Relaxed crystal structures

NaPr9Si6O24S2 (P3), relaxed in r2SCAN:
{"group": "P3", "cell": {"a": 9.865, "c": 6.96}, "sites": [["Na", "1a", 0, 0, -0.0002], ["Pr", "1a", 0, 0, 0.4913], ["Pr", "1b", "1/3", "2/3", 0.4928], ["Pr", "1b", "1/3", "2/3", 0.9913], ["Pr", "3d", 0.4167, 0.0904, 0.7492], ["Pr", "3d", 0.4149, 0.3286, 0.2423], ["Si", "3d", 0.0486, 0.7491, 0.7425], ["Si", "3d", 0.0724, 0.3656, 0.2448], ["O", "3d", 0.032, 0.4378, 0.0553], ["O", "3d", 0.0304, 0.4381, 0.4331], ["O", "3d", 0.0611, 0.2037, 0.7484], ["O", "3d", 0.1691, 0.6813, 0.7404], ["O", "3d", 0.1913, 0.0132, 0.248], ["O", "3d", 0.1936, 0.7348, 0.2426], ["O", "3d", 0.2953, 0.2341, 0.5503], ["O", "3d", 0.329, 0.2543, 0.9181], ["S", "1c", "2/3", "1/3", 0.0086], ["S", "1c", "2/3", "1/3", 0.5005]]}

SiO2 (Cmc21), relaxed in r2SCAN:
{"group": "Cmc2_1", "cell": {"a": 14.039, "b": 17.347, "c": 5.049}, "sites": [["Si", "8b", 0.2959, 0.0487, 0.2491], ["Si", "8b", 0.2061, 0.2113, 0.25], ["Si", "4a", 0, 0.274, 0.2759], ["Si", "4a", 0, 0.3782, 0.7755], ["O", "4a", 0, 0.3051, 0.5772], ["O", "4a", 0, 0.3471, 0.077], ["O", "8b", 0.2409, 0.2311, 0.5468], ["O", "8b", 0.2716, 0.0197, 0.5443], ["O", "8b", 0.0926, 0.2214, 0.2259], ["O", "8b", 0.2319, 0.1232, 0.1814], ["O", "8b", 0.4075, 0.0695, 0.2231]]}

Si4O8Se (P1), relaxed in r2SCAN:
{"group": "P1", "cell": {"a": 11.204, "b": 11.131, "c": 5.021, "alpha": 89.55, "beta": 89.62, "gamma": 101.33}, "sites": [["Si", "1a", 0.2472, 0.3446, 0.249], ["Si", "1a", 0.6505, 0.7442, 0.2431], ["Si", "1a", 0.7519, 0.6471, 0.7413], ["Si", "1a", 0.3489, 0.2486, 0.7517], ["Si", "1a", 0.9947, 0.4157, 0.249], ["Si", "1a", 0.5867, 0.0002, 0.239], ["Si", "1a", 0.006, 0.5843, 0.7453], ["Si", "1a", 0.4208, 0.9938, 0.7416], ["Si", "1a", 0.7279, 0.2654, 0.2762], ["Si", "1a", 0.2717, 0.7279, 0.7741], ["Si", "1a", 0.6243, 0.369, 0.7745], ["Si", "1a", 0.373, 0.6218, 0.2735], ["O", "1a", 0.6897, 0.2856, 0.5811], ["O", "1a", 0.2992, 0.6975, 0.08], ["O", "1a", 0.6539, 0.3403, 0.0802], ["O", "1a", 0.3439, 0.6507, 0.5793], ["O", "1a", 0.0114, 0.4735, 0.5432], ["O", "1a", 0.5304, 0.9856, 0.5365], ["O", "1a", 0.9891, 0.5263, 0.0419], ["O", "1a", 0.4767, 0.0079, 0.0375], ["O", "1a", 0.2563, 0.2959, 0.5499], ["O", "1a", 0.6993, 0.7376, 0.5423], ["O", "1a", 0.7396, 0.6912, 0.0427], ["O", "1a", 0.2938, 0.2504, 0.049], ["O", "1a", 0.872, 0.3127, 0.2344], ["O", "1a", 0.6926, 0.121, 0.2136], ["O", "1a", 0.1277, 0.6885, 0.7212], ["O", "1a", 0.3158, 0.8726, 0.7196], ["O", "1a", 0.1086, 0.3524, 0.1816], ["O", "1a", 0.6473, 0.8846, 0.1687], ["O", "1a", 0.8933, 0.6492, 0.6764], ["O", "1a", 0.3623, 0.1116, 0.6757], ["O", "1a", 0.3336, 0.4779, 0.2143], ["O", "1a", 0.5163, 0.661, 0.2154], ["O", "1a", 0.6741, 0.5106, 0.7028], ["O", "1a", 0.4796, 0.3399, 0.7294], ["Se", "1a", 0.0592, 0.0404, 0.4855], ["Se", "1a", 0.9108, 0.0061, 0.8226], ["Se", "1a", -0.0061, 0.8962, 1.1551]]}

Si5O9Te (P21), relaxed in r2SCAN:
{"group": "P2_1", "cell": {"a": 13.714, "b": 5.009, "c": 7.128, "beta": 94.55}, "sites": [["Si", "2a", 0.0176, 0.2915, 0.1273], ["Si", "2a", 0.1642, 0.7007, 0.6488], ["Si", "2a", 0.1998, 0.2009, 0.4051], ["Si", "2a", 0.3805, 0.3, 0.1818], ["Si", "2a", 0.3463, 0.8003, 0.9316], ["O", "2a", 0.9944, 0.0921, 0.9518], ["O", "2a", 0.0541, 0.7428, 0.7072], ["O", "2a", 0.1281, 0.2497, 0.2175], ["O", "2a", 0.1872, 0.9003, 0.4805], ["O", "2a", 0.1759, 0.4003, 0.5731], ["O", "2a", 0.237, 0.7476, 0.8351], ["O", "2a", 0.3106, 0.2439, 0.3498], ["O", "2a", 0.3505, 0.1071, 0.0037], ["O", "2a", 0.3653, 0.6072, 0.1138], ["Te", "2a", 0.5477, 0.1998, 0.3246]]}

Si9O17Te (P21), relaxed in r2SCAN:
{"group": "P2_1", "cell": {"a": 23.688, "b": 5.003, "c": 7.043, "beta": 92.7}, "sites": [["Si", "2a", 0.0102, 0.2946, 0.1267], ["Si", "2a", 0.0953, 0.6993, 0.6402], ["Si", "2a", 0.1158, 0.1994, 0.3935], ["Si", "2a", 0.2214, 0.2947, 0.1599], ["Si", "2a", 0.2007, 0.795, 0.9069], ["Si", "2a", 0.3059, 0.6987, 0.6728], ["Si", "2a", 0.3269, 0.1991, 0.4266], ["Si", "2a", 0.4317, 0.3024, 0.1922], ["Si", "2a", 0.4113, 0.8029, 0.9431], ["O", "2a", 0.9973, 0.0973, 0.9489], ["O", "2a", 0.0312, 0.7397, 0.7024], ["O", "2a", 0.0743, 0.2541, 0.2096], ["O", "2a", 0.1084, 0.8967, 0.4667], ["O", "2a", 0.1029, 0.3966, 0.5672], ["O", "2a", 0.1366, 0.7537, 0.8248], ["O", "2a", 0.1798, 0.2404, 0.3308], ["O", "2a", 0.2081, 0.0978, 0.9821], ["O", "2a", 0.214, 0.5976, 0.0844], ["O", "2a", 0.2419, 0.7412, 0.7351], ["O", "2a", 0.2854, 0.2524, 0.2423], ["O", "2a", 0.3196, 0.8962, 0.4999], ["O", "2a", 0.3131, 0.3961, 0.5996], ["O", "2a", 0.3475, 0.7501, 0.8572], ["O", "2a", 0.391, 0.2436, 0.3652], ["O", "2a", 0.4143, 0.1112, 0.0129], ["O", "2a", 0.4231, 0.6111, 0.1266], ["Te", "2a", 0.5284, 0.1994, 0.3244]]}

Cu2Si2O5 (P21), relaxed in r2SCAN:
{"group": "P2_1", "cell": {"a": 7.655, "b": 7.582, "c": 5.131, "beta": 112.22}, "sites": [["Si", "2a", 0.0917, 0.5, 0.2491], ["Si", "2a", 0.1852, 0.7122, 0.7997], ["O", "2a", 0.1178, 0.6583, 0.4715], ["O", "2a", 0.0939, 0.5783, 0.9582], ["O", "2a", 0.1131, 0.9107, 0.8183], ["O", "2a", 0.2563, 0.3531, 0.3717], ["O", "2a", 0.4134, 0.7016, 0.9431], ["Cu", "2a", 0.4227, 0.2779, 0.2163], ["Cu", "2a", 0.4228, 0.281, 0.7152]]}

PrYSiO4Te (Pbcm), relaxed in r2SCAN:
{"group": "Pbcm", "cell": {"a": 6.101, "b": 7.174, "c": 11.476}, "sites": [["Y", "4c", 0.3878, 0.25, 0], ["Pr", "4d", 0.8934, 0.0286, 0.25], ["Si", "4c", 0.8842, 0.25, 0], ["Te", "4d", 0.4108, 0.8914, 0.25], ["O", "8e", 0.722, 0.0743, 0.0279], ["O", "8e", 0.0558, 0.2614, 0.1111]]}
